Relaxed structures from a DFT study of the Mo-terminated A15 Mo3Al(001) / 2.7 O atoms per nm² / AlMo2-terminated A15 Mo3Al(001) junction

They can include metastable forms and reference structures, such as a clean host or a free molecule. Learned potentials proposed many of the starting structures, and made any amorphous part.

The stack (Al24Mo72O2), relaxed in r2SCAN under constraints:
98
Lattice="6.9949 0 0 -3.4975 10.4924 0 0 0 32" pbc="T T F"
Al 0 0 6.5
Mo 4.372 0.874 6.5
Mo -0.874 2.623 6.5
Al 3.497 3.497 6.5
Mo 0.874 4.372 6.5
Mo 2.623 6.121 6.5
Al 0 6.995 6.5
Mo -2.623 7.869 6.5
Mo -0.874 9.618 6.5
Mo 1.749 1.749 7.737
Mo -1.749 5.246 7.737
Mo 1.749 8.744 7.737
Al 3.497 0 8.973
Mo 6.121 0.874 8.973
Mo 4.372 2.623 8.973
Al 0 3.497 8.973
Mo 2.623 4.372 8.973
Mo 0.874 6.121 8.973
Al 3.497 6.995 8.973
Mo -0.874 7.869 8.973
Mo -2.623 9.618 8.973
Mo 1.74 1.747 10.171
Mo 5.242 5.243 10.189
Mo 1.743 8.728 10.181
Al 6.977 0.002 11.413
Mo 4.364 0.887 11.449
Mo -0.877 2.637 11.444
Al 3.497 3.505 11.446
Al -0.013 6.98 11.446
Mo -0.867 9.608 11.422
Mo 0.876 4.375 11.462
Mo 2.615 6.115 11.455
Mo 4.37 7.86 11.455
Mo 1.748 1.77 12.658
Mo -1.749 5.248 12.706
Mo 1.723 8.704 12.655
Mo -2.55 9.492 13.729
Mo 6.016 0.926 13.822
Mo 4.332 2.66 13.944
Mo 2.61 4.397 13.943
Mo -0.851 7.824 13.94
Al -0.016 10.47 13.931
Al -0.024 3.495 13.96
Mo 0.874 6.113 13.961
Al 3.486 6.957 13.97
Mo 1.843 1.894 15.056
O 3.171 10.057 15.111
Mo 5.22 5.216 15.196
Mo 1.689 8.705 15.235
O 1.336 0.525 16.379
Mo 4.31 0.932 16.513
Mo 6.043 2.675 16.495
Al 3.465 3.525 16.493
Mo 0.854 4.344 16.479
Mo 2.602 6.096 16.495
Al -0.022 6.907 16.485
Mo 4.391 7.779 16.532
Mo -0.87 9.504 16.514
Al 3.24 10.461 16.827
Mo 1.8 1.794 17.85
Mo 5.214 5.222 17.75
Mo 1.677 8.649 17.778
Mo 4.33 2.617 19.014
Al -0.029 3.478 18.998
Mo 2.598 4.363 19.013
Mo 0.838 6.087 19.011
Al 3.465 6.96 19.013
Mo -0.904 7.824 19.006
Al -0.017 10.452 19.025
Mo 6.075 0.865 19.113
Mo -2.658 9.563 19.112
Mo 5.218 5.225 20.223
Mo 1.71 8.706 20.241
Mo 1.721 1.741 20.264
Mo 4.332 0.854 21.52
Mo 6.089 2.605 21.515
Al 3.471 3.479 21.513
Mo 0.844 4.347 21.504
Mo 2.591 6.094 21.509
Al -0.035 6.967 21.511
Mo 4.339 7.839 21.511
Mo -0.903 9.589 21.516
Al 3.462 10.464 21.553
Mo 1.716 1.723 22.73
Mo 5.213 5.22 22.73
Mo 1.716 8.718 22.73
Mo 6.088 0.849 23.967
Mo 4.339 2.597 23.967
Al -0.033 3.472 23.967
Mo 2.59 4.346 23.967
Mo 0.842 6.095 23.967
Al 3.465 6.969 23.967
Mo -0.907 7.844 23.967
Mo -2.656 9.592 23.967
Al -0.033 10.467 23.967
Mo 1.716 1.723 25.203
Mo 5.213 5.22 25.203
Mo 1.716 8.718 25.203

The stack (Al24Mo72O2), relaxed in r2SCAN under constraints:
98
Lattice="6.9949 0 0 -3.4975 10.4924 0 0 0 32" pbc="T T F"
Al 0 0 6.5
Mo 4.372 0.874 6.5
Mo -0.874 2.623 6.5
Al 3.497 3.497 6.5
Mo 0.874 4.372 6.5
Mo 2.623 6.121 6.5
Al 0 6.995 6.5
Mo -2.623 7.869 6.5
Mo -0.874 9.618 6.5
Mo 1.749 1.749 7.737
Mo -1.749 5.246 7.737
Mo 1.749 8.744 7.737
Al 3.497 0 8.973
Mo 6.121 0.874 8.973
Mo 4.372 2.623 8.973
Al 0 3.497 8.973
Mo 2.623 4.372 8.973
Mo 0.874 6.121 8.973
Al 3.497 6.995 8.973
Mo -0.874 7.869 8.973
Mo -2.623 9.618 8.973
Mo 1.745 1.741 10.181
Mo -1.745 5.253 10.168
Mo 1.749 8.745 10.189
Mo -0.87 2.615 11.446
Al 3.496 3.494 11.393
Mo 0.868 4.377 11.433
Mo 2.625 6.127 11.442
Al 0.006 7.002 11.441
Al 3.493 10.489 11.448
Mo 4.37 0.87 11.459
Mo -2.619 7.874 11.453
Mo -0.874 9.618 11.453
Mo 1.741 1.739 12.681
Mo -1.745 5.258 12.653
Mo 1.75 8.748 12.7
Mo 4.366 2.595 13.832
Mo 2.611 4.386 13.819
Al 0.013 3.487 13.91
Mo 0.87 6.137 13.93
Al 3.506 7.001 13.94
Mo -0.861 7.89 13.932
Mo -2.623 9.609 13.939
Mo 6.117 0.852 13.953
Al 0.007 10.485 13.962
Mo 1.686 1.671 15.146
Mo -1.663 5.331 15.08
Mo 1.749 8.73 15.178
Al 3.251 3.557 16.13
Mo -0.761 2.51 16.428
Mo 0.87 4.442 16.432
Mo 2.602 6.187 16.442
Mo 4.374 0.895 16.496
O 4.905 3.993 16.505
Al 0.01 7.027 16.454
Mo -2.588 7.848 16.458
Mo -0.847 9.61 16.463
Al 3.477 10.396 16.456
Mo 1.666 1.657 17.689
O 3.388 2.671 17.655
Mo 1.77 8.7 17.733
Mo -1.601 5.348 17.856
Mo 6.186 0.799 19.02
Al 0.079 3.458 19.002
Mo 2.656 4.315 18.993
Mo 0.931 6.095 18.973
Al 3.541 6.951 18.972
Mo -0.82 7.851 18.998
Mo -2.57 9.573 18.977
Al 0.043 10.412 19.009
Mo 4.55 2.517 19.26
Mo 1.804 1.689 20.232
Mo 1.822 8.705 20.21
Mo -1.67 5.221 20.251
Mo 4.451 0.832 21.507
Mo -0.777 2.582 21.536
Al 3.549 3.468 21.534
Mo 0.951 4.342 21.49
Mo 2.704 6.086 21.484
Al 0.082 6.96 21.489
Mo -2.545 7.826 21.485
Mo -0.805 9.577 21.504
Al -3.424 10.442 21.499
Mo 1.832 1.701 22.717
Mo -1.666 5.198 22.717
Mo 1.832 8.696 22.717
Mo 6.204 0.827 23.954
Mo 4.455 2.575 23.954
Al 0.083 3.45 23.954
Mo 2.706 4.324 23.954
Mo 0.957 6.073 23.954
Al 3.58 6.947 23.954
Mo -0.791 7.822 23.954
Mo -2.54 9.57 23.954
Al 0.083 10.445 23.954
Mo 1.832 1.701 25.191
Mo -1.666 5.198 25.191
Mo 1.832 8.696 25.191

The stack (Al24Mo72O2), relaxed in r2SCAN under constraints:
98
Lattice="6.9949 0 0 -3.4975 10.4924 0 0 0 32" pbc="T T F"
Al 0 0 6.5
Mo 4.372 0.874 6.5
Mo -0.874 2.623 6.5
Al 3.497 3.497 6.5
Mo 0.874 4.372 6.5
Mo 2.623 6.121 6.5
Al 0 6.995 6.5
Mo -2.623 7.869 6.5
Mo -0.874 9.618 6.5
Mo 1.749 1.749 7.737
Mo -1.749 5.246 7.737
Mo 1.749 8.744 7.737
Al 3.497 0 8.973
Mo 6.121 0.874 8.973
Mo 4.372 2.623 8.973
Al 0 3.497 8.973
Mo 2.623 4.372 8.973
Mo 0.874 6.121 8.973
Al 3.497 6.995 8.973
Mo -0.874 7.869 8.973
Mo -2.623 9.618 8.973
Mo 1.751 1.748 10.19
Mo -1.74 5.25 10.169
Mo 1.758 8.76 10.181
Al 0.008 0.017 11.448
Al 3.494 3.495 11.446
Mo 0.876 4.356 11.422
Al 0.002 7.011 11.412
Mo -2.628 7.882 11.44
Mo 4.374 0.882 11.459
Mo 6.111 2.624 11.456
Mo 2.628 6.115 11.452
Mo -0.876 9.63 11.46
Mo 1.747 1.751 12.703
Mo 5.241 5.231 12.653
Mo 1.77 8.782 12.66
Mo 0.991 6.051 13.735
Mo -0.92 7.988 13.819
Al 0.02 3.48 13.937
Mo 2.638 4.338 13.934
Mo -2.652 9.663 13.95
Al 3.498 0.043 13.969
Mo 6.114 0.886 13.953
Mo 4.38 2.625 13.954
Al 3.545 7.021 13.961
Mo 5.142 5.123 15.053
O 0.426 7.331 15.115
Mo 1.759 1.782 15.207
Mo 1.779 8.812 15.221
O -0.543 5.692 16.396
Al 0.016 0.084 16.486
Mo 4.399 0.887 16.491
Mo -0.867 2.605 16.483
Al 3.523 3.472 16.491
Mo 0.947 4.374 16.5
Mo 2.719 6.091 16.527
Mo 4.307 7.968 16.513
Mo -0.928 9.734 16.515
Al 0.022 7.284 16.829
Mo 1.767 1.779 17.754
Mo 1.831 8.838 17.779
Mo 5.189 5.197 17.851
Al 3.515 0.036 19.006
Mo 6.138 0.918 19.016
Mo 4.379 2.657 19.014
Al 0.022 3.517 19.012
Mo 2.63 4.389 19.009
Al 3.517 7.036 19.021
Mo -2.611 9.676 19.021
Mo 0.917 6.16 19.112
Mo -0.873 7.926 19.115
Mo 1.759 1.782 20.229
Mo 1.766 8.796 20.24
Mo -1.747 5.271 20.267
Al 0.014 0.041 21.517
Mo 4.385 0.913 21.507
Mo -0.863 2.662 21.509
Al 3.504 3.53 21.513
Mo 0.887 4.401 21.516
Mo 2.637 6.155 21.514
Mo -2.612 7.909 21.52
Mo -0.862 9.664 21.519
Al 0.017 7.036 21.554
Mo 1.763 1.787 22.732
Mo -1.735 5.284 22.732
Mo 1.763 8.782 22.732
Al 3.511 0.038 23.969
Mo 6.134 0.913 23.969
Mo 4.386 2.661 23.969
Al 0.014 3.536 23.969
Mo 2.637 4.41 23.969
Mo 0.888 6.159 23.969
Al 3.511 7.033 23.969
Mo -0.86 7.908 23.969
Mo -2.609 9.656 23.969
Mo 1.763 1.787 25.205
Mo -1.735 5.284 25.205
Mo 1.763 8.782 25.205

The stack (Al24Mo72O2), relaxed in r2SCAN under constraints:
98
Lattice="6.9949 0 0 -3.4975 10.4924 0 0 0 32" pbc="T T F"
Al 0 0 6.5
Mo 4.372 0.874 6.5
Mo -0.874 2.623 6.5
Al 3.497 3.497 6.5
Mo 0.874 4.372 6.5
Mo 2.623 6.121 6.5
Al 0 6.995 6.5
Mo -2.623 7.869 6.5
Mo -0.874 9.618 6.5
Mo 1.749 1.749 7.737
Mo -1.749 5.246 7.737
Mo 1.749 8.744 7.737
Al 3.497 0 8.973
Mo 6.121 0.874 8.973
Mo 4.372 2.623 8.973
Al 0 3.497 8.973
Mo 2.623 4.372 8.973
Mo 0.874 6.121 8.973
Al 3.497 6.995 8.973
Mo -0.874 7.869 8.973
Mo -2.623 9.618 8.973
Mo 1.749 1.753 10.188
Mo 5.239 5.236 10.186
Mo 1.748 8.747 10.166
Al 0.007 0.008 11.439
Mo 4.379 0.881 11.45
Mo 2.628 6.107 11.448
Al -0.004 6.985 11.402
Mo 4.363 7.874 11.438
Mo -0.877 9.618 11.45
Mo 6.116 2.626 11.453
Al 3.495 3.496 11.452
Mo 0.874 4.37 11.46
Mo 1.757 8.754 12.636
Mo 1.752 1.759 12.692
Mo 5.245 5.233 12.694
Mo -0.855 7.829 13.841
Al 3.507 0.032 13.92
Mo 6.13 0.909 13.93
Mo 0.855 6.081 13.86
Al 3.507 6.964 13.914
Mo -2.647 9.652 13.916
Mo 4.363 2.636 13.952
Al -0.003 3.485 13.953
Mo 2.611 4.355 13.953
Mo 1.903 8.873 15.033
Mo 1.736 1.734 15.195
Mo 5.185 5.148 15.187
O -0.842 7.985 15.809
O 1.323 7.562 16.378
Al 6.985 0.017 16.476
Mo 4.395 0.88 16.467
Mo 6.124 2.609 16.475
Al 3.477 3.418 16.472
Mo 0.881 4.3 16.465
Mo 2.609 6.026 16.478
Mo 4.284 7.876 16.478
Mo -0.931 9.841 16.485
Al -0.144 6.672 16.724
Mo 1.722 1.748 17.764
Mo 5.154 5.149 17.763
Mo 1.81 8.801 17.852
Mo 6.11 0.877 18.994
Mo 4.344 2.602 18.999
Al -0.027 3.479 18.988
Mo 2.603 4.338 18.99
Al 3.485 6.965 19.004
Mo -2.645 9.614 18.989
Al -0.016 10.483 18.99
Mo 0.85 6.072 19.104
Mo -0.906 7.848 19.09
Mo 1.727 1.737 20.22
Mo 5.215 5.215 20.226
Mo 1.732 8.741 20.251
Mo 4.349 0.859 21.495
Mo 6.095 2.608 21.495
Al 3.471 3.478 21.497
Mo 0.85 4.35 21.496
Mo 2.605 6.1 21.503
Al -0.03 6.976 21.54
Mo 4.342 7.858 21.499
Mo -0.896 9.608 21.497
Al 3.479 10.481 21.493
Mo 1.724 1.731 22.716
Mo 5.221 5.228 22.716
Mo 1.724 8.726 22.716
Mo 6.096 0.857 23.952
Mo 4.347 2.605 23.952
Al -0.025 3.48 23.952
Mo 2.598 4.354 23.952
Mo 0.85 6.103 23.952
Al 3.473 6.977 23.952
Mo -0.899 7.851 23.952
Mo -2.648 9.6 23.952
Al -0.025 10.475 23.952
Mo 1.724 1.731 25.189
Mo 5.221 5.228 25.189
Mo 1.724 8.726 25.189

The stack (Al24Mo72O2), relaxed in r2SCAN under constraints:
98
Lattice="6.9949 0 0 -3.4975 10.4924 0 0 0 32" pbc="T T F"
Al 0 0 6.5
Mo 4.372 0.874 6.5
Mo -0.874 2.623 6.5
Al 3.497 3.497 6.5
Mo 0.874 4.372 6.5
Mo 2.623 6.121 6.5
Al 0 6.995 6.5
Mo -2.623 7.869 6.5
Mo -0.874 9.618 6.5
Mo 1.749 1.749 7.737
Mo -1.749 5.246 7.737
Mo 1.749 8.744 7.737
Al 3.497 0 8.973
Mo 6.121 0.874 8.973
Mo 4.372 2.623 8.973
Al 0 3.497 8.973
Mo 2.623 4.372 8.973
Mo 0.874 6.121 8.973
Al 3.497 6.995 8.973
Mo -0.874 7.869 8.973
Mo -2.623 9.618 8.973
Mo 1.747 1.752 10.184
Mo 5.243 5.244 10.19
Mo 1.75 8.742 10.167
Al 6.988 0.009 11.422
Mo 4.378 0.884 11.441
Mo 2.625 6.108 11.448
Al -0.002 6.987 11.438
Mo 4.373 7.858 11.443
Mo -0.896 9.61 11.376
Mo -0.875 2.638 11.483
Al 3.5 3.492 11.461
Mo 0.877 4.374 11.458
Mo 1.685 1.802 12.698
Mo 5.246 5.242 12.701
Mo 1.779 8.701 12.655
Al -0.018 10.343 13.679
Mo 6.202 0.874 13.925
Mo 0.879 6.125 13.933
Al 3.526 6.978 13.924
Mo -0.868 7.861 13.927
Mo -2.609 9.61 13.871
Mo 4.359 2.626 13.995
Al -0.034 3.548 13.977
Mo 2.629 4.392 13.951
O 3.452 0.825 15.147
Mo 1.793 8.62 15.082
Mo 1.723 1.869 15.198
Mo -1.73 5.351 15.196
O 2.091 10.467 15.846
Mo 2.634 6.276 16.444
Mo -2.57 7.996 16.439
Mo -0.849 9.729 16.448
Al 3.493 3.746 16.513
Mo 0.903 4.532 16.469
Al 0.02 7.13 16.458
Al 0.206 0.181 16.581
Mo -0.85 2.869 16.571
Mo 4.394 1.283 16.839
Mo -1.714 5.43 17.734
Mo 1.757 8.955 17.71
Mo 1.765 1.991 17.783
Al 3.518 7.203 18.935
Al 3.492 0.179 19.037
Al 0.021 3.72 19.013
Mo 2.643 4.589 19.004
Mo 0.908 6.334 18.956
Mo -0.843 8.063 18.953
Mo -2.601 9.811 18.996
Mo 6.158 1.086 19.06
Mo 4.391 2.852 19.053
Mo 1.78 1.977 20.219
Mo -1.724 5.479 20.195
Mo 1.783 8.942 20.175
Al 0.033 0.209 21.502
Mo 4.405 1.091 21.487
Mo -0.836 2.845 21.503
Al 3.53 3.724 21.504
Mo 0.907 4.597 21.478
Mo 2.654 6.346 21.463
Al 0.031 7.214 21.471
Mo -2.595 8.082 21.459
Mo -0.846 9.827 21.478
Mo 1.781 1.967 22.694
Mo -1.716 5.464 22.694
Mo 1.781 8.962 22.694
Al 3.53 0.218 23.931
Mo 6.153 1.093 23.931
Mo 4.404 2.841 23.931
Al 0.032 3.716 23.931
Mo 2.655 4.59 23.931
Mo 0.907 6.339 23.931
Al 3.53 7.213 23.931
Mo -0.842 8.087 23.931
Mo -2.591 9.836 23.931
Mo 1.781 1.967 25.167
Mo -1.716 5.464 25.167
Mo 1.781 8.962 25.167

The stack (Al24Mo72O2), relaxed in r2SCAN under constraints:
98
Lattice="6.9949 0 0 -3.4975 10.4924 0 0 0 32" pbc="T T F"
Al 0 0 6.5
Mo 4.372 0.874 6.5
Mo -0.874 2.623 6.5
Al 3.497 3.497 6.5
Mo 0.874 4.372 6.5
Mo 2.623 6.121 6.5
Al 0 6.995 6.5
Mo -2.623 7.869 6.5
Mo -0.874 9.618 6.5
Mo 1.749 1.749 7.737
Mo -1.749 5.246 7.737
Mo 1.749 8.744 7.737
Al 3.497 0 8.973
Mo 6.121 0.874 8.973
Mo 4.372 2.623 8.973
Al 0 3.497 8.973
Mo 2.623 4.372 8.973
Mo 0.874 6.121 8.973
Al 3.497 6.995 8.973
Mo -0.874 7.869 8.973
Mo -2.623 9.618 8.973
Mo 1.744 1.736 10.195
Mo -1.747 5.247 10.188
Mo 1.75 8.755 10.198
Mo 6.124 2.593 11.405
Al 3.525 3.468 11.389
Mo 0.887 4.379 11.402
Mo 2.623 6.133 11.439
Al -0.025 7.02 11.393
Mo 4.376 0.855 11.477
Mo 4.364 7.88 11.465
Mo -0.881 9.623 11.472
Al 3.499 10.483 11.466
Mo 1.771 1.745 12.713
Mo 5.217 5.275 12.713
Mo 1.737 8.727 12.729
Al -0.106 3.512 13.698
Mo 2.702 4.379 13.741
Mo 0.861 6.175 13.75
Mo 6.089 0.825 13.966
Mo 4.356 2.592 13.973
Al 3.529 7.06 13.98
Mo -0.875 7.877 13.98
Mo -2.622 9.634 13.992
Al -0.008 10.47 13.987
Mo 1.746 1.752 15.212
O 1.73 5.241 15.272
Mo 5.206 5.301 15.261
Mo 1.749 8.756 15.252
O 0.407 3.262 15.356
Mo 4.335 0.852 16.533
Al -0.018 7.041 16.539
Mo -2.599 7.897 16.522
Mo -0.885 9.632 16.52
Al -3.494 10.483 16.515
Al 3.576 3.469 16.553
Mo 6.063 2.533 16.658
Mo 2.695 6.182 16.75
Mo 0.935 4.401 16.883
Mo 1.748 1.766 17.833
Mo -1.73 5.273 17.811
Mo 1.766 8.738 17.795
Al 3.506 0.005 19.032
Mo 6.12 0.872 19.042
Mo -2.615 9.641 19.036
Mo 4.361 2.627 19.075
Al -0.027 3.486 19.15
Mo 2.64 4.394 19.093
Mo 0.884 6.16 19.113
Al 3.531 7.037 19.115
Mo -0.86 7.892 19.053
Mo 1.762 1.749 20.28
Mo -1.737 5.271 20.287
Mo 1.75 8.767 20.267
Mo -0.868 9.641 21.543
Al 0.002 0.017 21.551
Mo 4.371 0.885 21.551
Mo -0.876 2.631 21.562
Al 3.503 3.513 21.57
Mo 0.884 4.391 21.57
Mo 2.633 6.143 21.572
Al 0.004 7.02 21.571
Mo -2.613 7.897 21.562
Mo 1.754 1.766 22.773
Mo -1.743 5.264 22.773
Mo 1.754 8.761 22.773
Al 3.503 0.018 24.009
Mo 6.126 0.892 24.009
Mo 4.377 2.641 24.009
Al 0.005 3.515 24.009
Mo 2.629 4.389 24.009
Mo 0.88 6.138 24.009
Al 3.503 7.012 24.009
Mo -0.869 7.887 24.009
Mo -2.618 9.636 24.009
Mo 1.754 1.766 25.246
Mo -1.743 5.264 25.246
Mo 1.754 8.761 25.246

The stack (Al24Mo72O2), relaxed in r2SCAN under constraints:
98
Lattice="6.9949 0 0 -3.4975 10.4924 0 0 0 32" pbc="T T F"
Al 0 0 6.5
Mo 4.372 0.874 6.5
Mo -0.874 2.623 6.5
Al 3.497 3.497 6.5
Mo 0.874 4.372 6.5
Mo 2.623 6.121 6.5
Al 0 6.995 6.5
Mo -2.623 7.869 6.5
Mo -0.874 9.618 6.5
Mo 1.749 1.749 7.737
Mo -1.749 5.246 7.737
Mo 1.749 8.744 7.737
Al 3.497 0 8.973
Mo 6.121 0.874 8.973
Mo 4.372 2.623 8.973
Al 0 3.497 8.973
Mo 2.623 4.372 8.973
Mo 0.874 6.121 8.973
Al 3.497 6.995 8.973
Mo -0.874 7.869 8.973
Mo -2.623 9.618 8.973
Mo 1.749 1.748 10.187
Mo 5.245 5.246 10.173
Mo 1.753 8.75 10.173
Al 0.007 0.005 11.443
Mo 6.119 2.622 11.447
Al 3.491 3.497 11.442
Al -0.008 7.005 11.41
Mo 4.367 7.875 11.441
Mo -0.873 9.625 11.445
Mo 4.378 0.877 11.451
Mo 0.873 4.375 11.457
Mo 2.62 6.122 11.458
Mo 1.762 1.748 12.69
Mo 5.239 5.227 12.654
Mo 1.76 8.756 12.666
Mo 0.888 6.107 13.811
Al 3.505 0.003 13.937
Mo 6.143 0.882 13.928
Mo 4.382 2.619 13.924
Al 0.021 3.461 13.933
Mo 2.623 4.35 13.94
Al 3.529 6.986 13.929
Mo -0.861 7.868 13.881
Mo -2.621 9.623 13.936
Mo 5.197 5.163 15.092
Mo 1.803 8.843 15.09
Mo 1.774 1.725 15.185
O -0.318 5.597 16.387
O 1.445 7.323 16.388
Al 0.007 0.014 16.465
Mo 4.428 0.826 16.457
Mo -0.819 2.54 16.465
Al 3.615 3.373 16.471
Mo 1.067 4.223 16.49
Mo 2.797 5.904 16.488
Al -0.273 7.31 16.516
Mo 4.311 7.949 16.458
Mo -0.936 9.718 16.451
Mo 1.788 1.703 17.743
Mo -1.715 5.152 17.808
Mo 1.82 8.774 17.801
Mo 6.16 0.853 18.997
Mo 4.41 2.59 19.002
Al 0.049 3.44 18.999
Mo 2.665 4.329 18.99
Al 3.563 6.964 18.995
Mo -2.6 9.602 18.988
Al 0.034 10.465 18.975
Mo 0.929 6.081 19.121
Mo -0.831 7.842 19.052
Mo 1.789 1.722 20.212
Mo -1.724 5.206 20.239
Mo 1.787 8.736 20.228
Mo 4.408 0.849 21.485
Mo -0.842 2.599 21.492
Al 3.525 3.471 21.493
Mo 0.904 4.35 21.485
Mo 2.657 6.099 21.486
Al 0.026 6.98 21.527
Mo -2.596 7.852 21.497
Mo -0.842 9.603 21.493
Al -3.459 10.473 21.492
Mo 1.782 1.727 22.71
Mo -1.715 5.224 22.71
Mo 1.782 8.722 22.71
Mo 6.154 0.853 23.946
Mo 4.405 2.601 23.946
Al 0.033 3.476 23.946
Mo 2.656 4.35 23.946
Mo 0.908 6.099 23.946
Al 3.531 6.973 23.946
Mo -0.841 7.847 23.946
Mo -2.59 9.596 23.946
Al 0.033 10.471 23.946
Mo 1.782 1.727 25.183
Mo -1.715 5.224 25.183
Mo 1.782 8.722 25.183

The stack (Al24Mo72O2), relaxed in r2SCAN under constraints:
98
Lattice="6.9949 0 0 -3.4975 10.4924 0 0 0 32" pbc="T T F"
Al 0 0 6.5
Mo 4.372 0.874 6.5
Mo -0.874 2.623 6.5
Al 3.497 3.497 6.5
Mo 0.874 4.372 6.5
Mo 2.623 6.121 6.5
Al 0 6.995 6.5
Mo -2.623 7.869 6.5
Mo -0.874 9.618 6.5
Mo 1.749 1.749 7.737
Mo -1.749 5.246 7.737
Mo 1.749 8.744 7.737
Al 3.497 0 8.973
Mo 6.121 0.874 8.973
Mo 4.372 2.623 8.973
Al 0 3.497 8.973
Mo 2.623 4.372 8.973
Mo 0.874 6.121 8.973
Al 3.497 6.995 8.973
Mo -0.874 7.869 8.973
Mo -2.623 9.618 8.973
Mo 1.748 1.75 10.183
Mo -1.748 5.25 10.189
Mo 1.742 8.735 10.187
Mo 4.379 0.87 11.444
Mo -0.876 2.631 11.446
Mo 0.881 4.372 11.445
Al 0.004 6.991 11.436
Mo -0.888 9.612 11.407
Al 3.493 10.479 11.402
Al 3.504 3.495 11.451
Mo 2.63 6.111 11.459
Mo 4.37 7.86 11.451
Mo 1.708 1.764 12.683
Mo -1.746 5.251 12.701
Mo 1.759 8.72 12.712
Mo 6.203 0.904 13.832
Al -0.021 10.397 13.777
Mo 4.355 2.637 13.925
Al -0.018 3.537 13.917
Mo 0.886 6.128 13.945
Al 3.502 6.983 13.947
Mo -0.874 7.859 13.924
Mo -2.617 9.597 13.887
Mo 2.621 4.371 13.951
Mo 1.696 1.804 15.155
Mo 5.237 5.24 15.191
Mo 1.804 8.715 15.219
O 3.451 0.809 15.328
O 5.695 0.486 15.777
Mo -0.873 2.68 16.391
Mo 0.027 6.99 16.44
Al 3.508 3.517 16.483
Mo 0.877 4.349 16.453
Mo 2.652 6.096 16.453
Mo 4.372 7.866 16.452
Mo -0.852 9.573 16.485
Al -3.306 10.465 16.583
Al 4.344 0.922 16.916
Mo -1.739 5.224 17.708
Mo 1.73 1.765 17.778
Mo 1.772 8.696 17.769
Mo 4.378 2.623 18.997
Al -0.003 3.486 18.955
Mo 2.618 4.374 18.958
Mo 0.883 6.114 18.969
Al 3.519 6.971 18.967
Mo -0.863 7.849 18.964
Mo -2.618 9.591 19.003
Mo 6.139 0.873 19.066
Al -0.025 10.449 19.052
Mo 1.756 1.749 20.206
Mo -1.733 5.237 20.183
Mo 1.754 8.713 20.205
Mo 4.383 0.864 21.484
Mo -0.865 2.617 21.478
Al 3.508 3.49 21.474
Mo 0.886 4.354 21.464
Mo 2.636 6.104 21.47
Al 0.005 6.976 21.48
Mo 4.375 7.853 21.47
Mo -0.871 9.604 21.487
Al -3.49 10.474 21.498
Mo 1.756 1.735 22.69
Mo -1.741 5.232 22.69
Mo 1.756 8.73 22.69
Mo 6.128 0.86 23.927
Mo 4.38 2.609 23.927
Al 0.008 3.484 23.927
Mo 2.631 4.358 23.927
Mo 0.882 6.107 23.927
Al 3.505 6.981 23.927
Mo -0.867 7.855 23.927
Mo -2.615 9.604 23.927
Al 0.008 10.478 23.927
Mo 1.756 1.735 25.163
Mo -1.741 5.232 25.163
Mo 1.756 8.73 25.163

The stack (Al24Mo72O2), relaxed in r2SCAN under constraints:
98
Lattice="6.9949 0 0 -3.4975 10.4924 0 0 0 32" pbc="T T F"
Al 0 0 6.5
Mo 4.372 0.874 6.5
Mo -0.874 2.623 6.5
Al 3.497 3.497 6.5
Mo 0.874 4.372 6.5
Mo 2.623 6.121 6.5
Al 0 6.995 6.5
Mo -2.623 7.869 6.5
Mo -0.874 9.618 6.5
Mo 1.749 1.749 7.737
Mo -1.749 5.246 7.737
Mo 1.749 8.744 7.737
Al 3.497 0 8.973
Mo 6.121 0.874 8.973
Mo 4.372 2.623 8.973
Al 0 3.497 8.973
Mo 2.623 4.372 8.973
Mo 0.874 6.121 8.973
Al 3.497 6.995 8.973
Mo -0.874 7.869 8.973
Mo -2.623 9.618 8.973
Mo 1.743 1.749 10.186
Mo 5.246 5.237 10.186
Mo 1.742 8.741 10.185
Mo 4.378 0.873 11.448
Mo 6.122 2.609 11.45
Al 3.494 3.476 11.442
Mo 2.633 6.102 11.421
Al 0.006 6.984 11.428
Mo -2.611 7.877 11.44
Mo -0.875 9.647 11.416
Al 3.495 10.488 11.442
Mo 0.881 4.359 11.451
Mo 1.745 1.746 12.696
Mo 5.242 5.182 12.654
Mo 1.718 8.785 12.701
Al 3.386 7.051 13.787
Mo -0.858 8.049 13.763
Mo 4.374 2.589 13.947
Al 0.014 3.418 13.937
Mo 2.616 4.287 13.929
Mo 0.903 6.025 13.863
Mo -2.634 9.654 13.93
Al 3.481 0.045 13.958
Mo 6.1 0.857 13.953
O -0.589 6.608 15.1
Mo 1.73 1.73 15.207
Mo 5.232 4.999 15.199
Mo 1.725 8.832 15.199
O 4.059 6.599 15.355
Al 6.963 0.057 16.48
Mo 4.35 0.867 16.483
Mo 6.072 2.598 16.488
Al 3.443 3.429 16.497
Mo 0.841 4.299 16.505
Mo -0.915 9.66 16.509
Mo 2.549 6.033 16.579
Al 0.064 7.065 16.672
Mo 4.301 8.068 16.671
Mo 1.707 1.758 17.744
Mo 1.742 8.793 17.742
Mo 5.198 5.199 17.791
Al 3.457 0.011 18.988
Mo 6.076 0.883 19
Mo 4.327 2.626 18.993
Al -0.039 3.493 18.988
Mo 2.578 4.372 18.994
Mo 0.824 6.121 19.03
Al 3.449 7.002 19.008
Mo -0.924 7.89 19.017
Mo -2.666 9.664 19.032
Mo 1.713 1.765 20.207
Mo 5.207 5.253 20.208
Mo 1.712 8.764 20.208
Al 6.954 0.021 21.497
Mo 4.33 0.893 21.479
Mo 6.08 2.641 21.481
Al 3.455 3.514 21.49
Mo 0.827 4.389 21.482
Mo 2.581 6.135 21.48
Al -0.041 7.016 21.499
Mo 4.335 7.886 21.479
Mo -0.912 9.641 21.492
Mo 1.709 1.768 22.699
Mo 5.207 5.265 22.699
Mo 1.709 8.763 22.699
Al 3.458 0.019 23.935
Mo 6.081 0.893 23.935
Mo 4.333 2.642 23.935
Al -0.039 3.516 23.935
Mo 2.584 4.391 23.935
Mo 0.835 6.139 23.935
Al 3.458 7.014 23.935
Mo -0.914 7.888 23.935
Mo -2.662 9.637 23.935
Mo 1.709 1.768 25.172
Mo 5.207 5.265 25.172
Mo 1.709 8.763 25.172
